Relaxed surfaces of SrMg2Ag4 (I4/mmm)

Miller indices refer to the conventional cell with roughly a = 7.2 Å, c = 5.6 Å. A slab's termination, or an adsorbate's site, needn't be the most stable one. Unless it was free, the lattice is the bulk crystal's, which may come from another functional.

A (211) slab (16 Ag, 8 Mg and 4 Sr atoms), relaxed in PBEsol:
28
Lattice="5.7927 0 0 1.6828 8.9526 0 0 0 25.4555" pbc="T T F"
Ag 1.566 3.772 8.048
Mg 6.146 8.224 8.004
Ag 3.106 8.228 8.379
Sr 4.368 5.034 8.518
Ag 5.72 1.731 8.728
Mg 2.943 1.461 9.181
Ag 1.397 6.184 9.435
Ag 4.758 7.71 10.506
Mg 1.552 3.408 10.765
Ag 4.433 3.172 11.048
Sr 0.018 0.02 11.337
Ag 3.058 5.806 11.586
Mg 5.945 5.512 12.006
Ag 2.785 1.227 12.173
Ag 6.061 2.834 13.282
Mg 4.583 7.501 13.449
Ag 1.678 7.207 13.87
Sr 3.035 4.041 14.119
Ag 4.413 0.888 14.408
Mg 1.5 0.653 14.69
Ag 5.771 5.303 14.95
Ag 3.339 6.829 16.021
Mg 5.902 2.6 16.274
Ag 3.125 2.33 16.728
Sr 6.161 7.979 16.937
Ag 1.629 4.785 17.076
Ag 1.487 0.289 17.407
Mg 4.382 4.789 17.451

A (112) slab (20 Ag, 10 Mg and 5 Sr atoms), relaxed in PBEsol:
35
Lattice="5.7927 0 0 0 10.1231 0 0 0 27.1523" pbc="T T F"
Ag 5.409 0 8.001
Mg 4.323 2.49 8.599
Mg 4.323 7.633 8.599
Sr 1.232 5.062 8.705
Ag 1.341 1.962 8.835
Ag 1.341 8.161 8.835
Ag 3.074 0 9.592
Ag 4.011 5.062 10.099
Mg 2.912 2.564 11.098
Mg 2.912 7.559 11.098
Sr 5.772 0 11.164
Ag 5.752 3.152 11.15
Ag 5.752 6.971 11.15
Ag 1.713 5.062 12.087
Ag 2.706 0 12.608
Ag 4.423 1.958 13.576
Mg 1.526 2.527 13.576
Sr 4.423 5.062 13.576
Mg 1.526 7.596 13.576
Ag 4.423 8.165 13.576
Ag 0.347 0 14.544
Ag 1.34 5.062 15.065
Sr 3.073 0 15.989
Ag 3.093 3.152 16.002
Ag 3.093 6.971 16.002
Mg 0.141 2.564 16.054
Mg 0.141 7.559 16.054
Ag 4.834 5.062 17.053
Ag 5.771 0 17.56
Ag 1.712 1.962 18.317
Ag 1.712 8.161 18.317
Sr 1.821 5.062 18.447
Mg 4.523 2.49 18.554
Mg 4.523 7.633 18.554
Ag 3.436 0 19.152

A (110) slab (12 Ag, 6 Mg and 3 Sr atoms), relaxed in PBEsol with the first 7 atoms held:
21
Lattice="5.6341 0 0 2.817 5.0616 0 0 0 28.6247" pbc="T T F"
Sr 2.817 0 12.762
Ag 5.634 1.96 12.762
Ag 2.817 3.102 12.762
Ag 0 0 14.722
Mg 1.409 2.531 15.292
Mg 4.226 2.531 15.292
Ag 2.817 0 15.863
Sr 0 0 7.604
Ag 2.817 2.001 7.802
Ag 5.634 3.06 7.802
Ag 2.817 0 9.66
Mg 1.409 2.531 10.28
Mg 4.226 2.531 10.28
Ag 0 0 10.746
Sr 0 0 17.838
Ag 2.817 1.897 17.835
Ag 5.634 3.165 17.835
Ag 2.817 0 19.995
Mg 1.409 2.531 20.234
Mg 4.226 2.531 20.234
Ag 0 0 20.837

A (101) slab (16 Ag, 8 Mg and 4 Sr atoms), relaxed in PBEsol with the first 14 atoms held:
28
Lattice="5.7927 0 0 1.37 5.6284 0 0 0 32.0021" pbc="T T F"
Sr 4.423 3.475 12.127
Mg 0.156 0.123 13.234
Ag 3.053 0.636 13.484
Ag 1.34 2.816 13.484
Ag 4.765 1.982 15.198
Ag 3.053 4.161 15.198
Mg 5.949 4.675 15.448
Sr 1.683 1.322 16.554
Mg 4.579 3.598 17.661
Ag 4.393 0.663 17.911
Ag 1.683 4.112 17.911
Ag 6.106 2.008 19.625
Ag 3.395 5.457 19.625
Mg 3.209 2.522 19.875
Sr 6.958 5.467 7.849
Mg 2.968 2.332 8.71
Ag 5.75 2.719 9.121
Ag 4.002 4.943 9.121
Ag 4.398 0.668 10.785
Ag 1.689 4.115 10.785
Mg 1.534 1.206 10.98
Sr 6.116 4.806 20.969
Mg 1.842 1.447 22.097
Ag 4.744 1.981 22.344
Ag 3.046 4.141 22.344
Ag 6.548 3.336 23.875
Ag 4.79 5.574 23.875
Mg 0.361 0.284 24.246

A (431) slab (32 Ag, 16 Mg and 8 Sr atoms), relaxed in PBEsol:
56
Lattice="5.7927 0 0 1.9957 17.9585 0 0 0 25.963" pbc="T T F"
Ag 1.432 2.638 8.026
Mg 3.525 11.477 7.97
Ag 4.843 14.094 7.974
Sr 4.241 3.989 8.092
Ag 6.269 11.588 8.307
Mg 1.999 13.898 8.535
Ag 1.198 5.322 8.72
Ag 5.654 0.813 9.26
Ag 4.809 7.104 9.257
Mg 6.291 16.248 9.274
Sr 1.76 8.559 9.384
Ag 3.384 16.21 9.464
Mg 2.843 0.713 9.798
Ag 4.566 9.893 9.916
Ag 2.113 11.728 10.501
Mg 1.534 3.075 10.718
Ag 3.027 5.63 10.742
Sr 4.835 13.243 10.883
Ag 4.424 2.943 11.029
Ag 1.819 14.702 11.309
Mg 5.908 5.43 11.355
Ag 4.968 16.5 11.798
Mg 4.569 7.796 12.048
Ag 6.135 10.315 12.114
Sr 7.771 17.953 12.236
Ag 1.655 7.676 12.416
Mg 3.227 10.176 12.627
Ag 2.777 1.449 12.692
Ag 6.069 3.274 13.271
Mg 1.822 12.506 13.336
Ag 3.393 15.006 13.547
Sr 3.07 4.729 13.727
Ag 4.706 12.367 13.849
Mg 6.272 14.886 13.914
Ag 5.873 6.182 14.165
Mg 4.933 17.252 14.608
Ag 3.23 7.979 14.654
Ag 4.422 1.78 14.934
Sr 6.007 9.439 15.08
Mg 1.519 1.648 15.245
Ag 2.022 17.052 15.221
Ag 2.935 10.953 15.462
Ag 6.275 12.789 16.047
Mg 6.002 4.01 16.165
Ag 1.664 6.471 16.499
Sr 3.288 14.123 16.579
Ag 3.192 3.91 16.703
Mg 4.55 6.434 16.689
Ag 6.033 15.578 16.706
Ag 3.851 17.359 17.243
Mg 3.05 8.783 17.428
Ag 4.572 11.094 17.656
Sr 4.604 0.734 17.871
Ag 1.621 2.086 17.937
Ag 5.998 8.588 17.988
Mg 1.523 11.205 17.993

A (301) slab (20 Ag, 10 Mg and 5 Sr atoms), relaxed in PBEsol:
35
Lattice="7.1581 0 0 3.5791 9.1777 0 0 0 25.2871" pbc="T T F"
Mg 7.158 7.473 7.903
Sr 7.158 0.192 8.165
Ag 1.408 3.392 8.198
Ag 5.75 3.392 8.198
Ag 4.923 6.073 8.532
Ag 9.393 6.073 8.532
Mg 3.579 1.229 8.812
Mg 3.579 3.845 9.947
Ag 5.732 8.346 10.226
Ag 8.584 8.346 10.226
Sr 7.158 5.163 10.518
Ag 1.392 2.022 10.598
Ag 5.767 2.022 10.598
Mg 3.579 6.466 11.058
Mg 3.579 9.091 12.087
Ag 2.198 4.302 12.497
Ag 4.96 4.302 12.497
Sr 3.579 1.198 12.644
Ag 5.777 7.272 12.79
Ag 8.539 7.272 12.79
Mg 7.158 2.483 13.2
Mg 7.158 5.109 14.229
Ag 1.392 0.374 14.689
Ag 5.767 0.374 14.689
Sr 3.579 6.411 14.769
Ag 2.153 3.229 15.061
Ag 5.005 3.229 15.061
Mg 7.158 7.729 15.34
Mg 3.579 1.168 16.476
Ag 5.814 5.502 16.755
Ag 8.502 5.502 16.755
Sr 7.158 2.205 17.122
Ag 4.987 8.182 17.089
Ag 9.33 8.182 17.089
Mg 3.579 4.102 17.384

A (321) slab (24 Ag, 12 Mg and 6 Sr atoms), relaxed in PBEsol with the first 16 atoms held:
42
Lattice="5.7927 0 0 -1.0571 13.3076 0 0 0 26.7403" pbc="T T F"
Mg 4.579 7.792 11.445
Ag 2.71 1.395 11.551
Ag 0.313 10.286 11.853
Ag 1.683 7.575 11.973
Ag 0.343 3.158 12.276
Mg 3.209 10.069 12.381
Sr 3.053 4.553 12.849
Mg 1.839 12.345 13.317
Ag -0.03 5.948 13.423
Ag 4.423 1.531 13.726
Ag 4.736 12.128 13.845
Ag 3.395 7.711 14.148
Mg 1.526 1.314 14.254
Sr 0.313 9.106 14.722
Mg 0.156 3.59 15.19
Ag 3.023 10.501 15.295
Mg 3.448 11.877 7.851
Ag 0.056 1.165 8.18
Ag 0.407 11.957 8.228
Mg 3.011 0.91 8.715
Ag 4.598 7.481 8.774
Sr 1.628 8.836 9.061
Mg 1.532 3.167 9.672
Ag 4.466 10.161 9.661
Ag 4.426 3.075 9.946
Ag 2.942 5.65 9.947
Ag 2.058 11.863 10.419
Mg 0.127 5.485 10.509
Sr 0.015 0.001 10.978
Ag 3.059 3.355 15.72
Ag 1.676 6.056 15.652
Mg 4.556 5.907 16.001
Ag 0.528 12.314 16.073
Sr 4.376 0.294 16.672
Ag 1.311 1.722 17.082
Mg 3.162 8.131 17.135
Ag 4.674 10.445 17.474
Ag 0.381 7.953 17.625
Ag 4.86 3.414 17.794
Mg 1.625 10.524 17.813
Sr 1.806 4.725 18.496
Ag 4.61 6.037 18.726

A (321) slab (48 Ag, 24 Mg and 12 Sr atoms), relaxed in PBEsol:
84
Lattice="5.7927 0 0 -2.1142 26.6152 0 0 0 26.6348" pbc="T T F"
Sr 5.492 0.178 7.785
Mg 4.883 7.652 8.349
Mg 3.792 21.039 8.348
Ag 2.481 1.465 8.543
Ag 0.421 10.259 8.597
Ag 1.127 14.693 8.565
Ag -0.689 23.677 8.599
Ag 1.837 7.727 8.688
Ag 0.726 21.12 8.707
Ag 0.339 3.181 9.176
Mg 3.359 10.002 9.156
Ag -0.792 16.571 9.18
Mg 2.268 23.366 9.181
Sr 3.103 4.617 9.443
Sr 1.985 17.938 9.434
Mg 1.864 12.313 10.024
Ag 0.123 5.884 10.127
Ag -0.987 19.243 10.108
Mg 0.785 25.632 10.096
Ag 4.763 12.21 10.282
Ag 3.268 14.804 10.325
Ag 4.385 1.536 10.509
Ag 3.691 25.465 10.524
Ag 3.472 7.653 10.894
Ag 2.385 20.991 10.89
Mg 0.398 14.555 11.111
Mg 1.489 1.259 11.161
Sr 0.407 9.111 11.416
Sr -0.679 22.406 11.443
Mg -0.949 16.897 11.938
Mg 0.145 3.578 12.016
Ag 3.167 10.561 11.978
Ag 2.059 23.814 12.065
Ag 1.956 16.717 12.345
Ag 0.639 19.384 12.322
Ag 3.027 3.406 12.384
Ag 1.709 6.074 12.353
Ag 0.592 12.189 12.633
Ag -0.399 25.488 12.742
Mg 3.526 19.195 12.825
Mg 4.582 5.869 12.851
Sr 3.346 13.665 13.253
Sr 4.443 0.346 13.382
Mg 3.206 8.141 13.784
Mg 2.148 21.431 13.81
Ag 0.28 15.137 13.893
Ag 1.404 1.821 14.001
Ag 0.287 7.936 14.282
Ag 4.761 10.605 14.251
Ag -0.758 21.242 14.313
Ag 3.718 23.908 14.29
Mg 1.851 10.432 14.618
Ag 3.615 16.811 14.569
Ag 4.622 3.449 14.656
Mg 0.831 23.728 14.697
Sr 1.589 4.899 15.219
Sr 0.561 18.22 15.192
Mg 0.507 12.751 15.474
Mg -0.516 26.07 15.524
Ag 4.316 6.357 15.741
Ag 3.289 19.634 15.745
Ag 3.404 12.474 16.125
Ag 1.983 15.16 16.111
Ag 2.406 25.821 16.31
Ag 3.026 1.801 16.353
Ag 1.873 8.126 16.508
Mg -0.903 14.994 16.538
Ag 0.868 21.383 16.527
Mg 0.132 1.697 16.611
Sr 4.686 9.394 17.191
Sr 3.689 22.688 17.201
Mg 4.429 4.009 17.478
Ag 1.657 10.83 17.459
Mg 3.406 17.259 17.454
Ag 0.673 24.055 17.455
Ag 0.159 6.283 17.947
Ag -0.845 19.505 17.928
Ag 1.575 3.751 18.038
Ag 0.571 16.949 18.036
Ag -0.485 12.546 18.092
Ag -1.245 25.933 18.07
Mg 2.905 6.358 18.285
Mg 1.883 19.586 18.286
Sr 2.296 13.833 18.85
